Relaxed structures from a DFT study of a free-standing 0.48 nm diameter [001] nanowire of CuAl2 (I4/mcm); 6 atoms per repeat

They can include metastable forms, forms that only their symmetry keeps from distorting, and reference structures, such as a clean host or a free molecule. Many lattices were held, and may come from another functional.

A wire (4 Al and 2 Cu atoms), relaxed in PBEsol:
6
Lattice="4.7938 0 0 0 15.1 0 0 -7.55 13.077" pbc="T F F"
Al 0.144 5.198 5.47
Cu 3.601 2.986 5.73
Cu 1.204 3.059 5.805
Al 2.56 5.114 6.416
Al 2.263 2.672 7.936
Al 4.641 3.62 7.874

A wire (4 Al and 2 Cu atoms), relaxed in PBEsol:
6
Lattice="4.7938 0 0 0 15.1 0 0 -7.55 13.077" pbc="T F F"
Al 0 5.18 5.458
Cu 1.199 3.013 5.777
Cu 3.595 3.012 5.776
Al 2.397 5.095 6.418
Al 2.397 2.695 7.944
Al 0 3.654 7.859

A wire (4 Al and 2 Cu atoms), relaxed in r2SCAN:
6
Lattice="4.7938 0 0 0 15.1 0 0 -7.55 13.077" pbc="T F F"
Al 0.148 5.191 5.505
Cu 3.6 2.974 5.721
Cu 1.202 3.049 5.798
Al 2.567 5.104 6.413
Al 2.261 2.71 7.931
Al 4.635 3.621 7.862
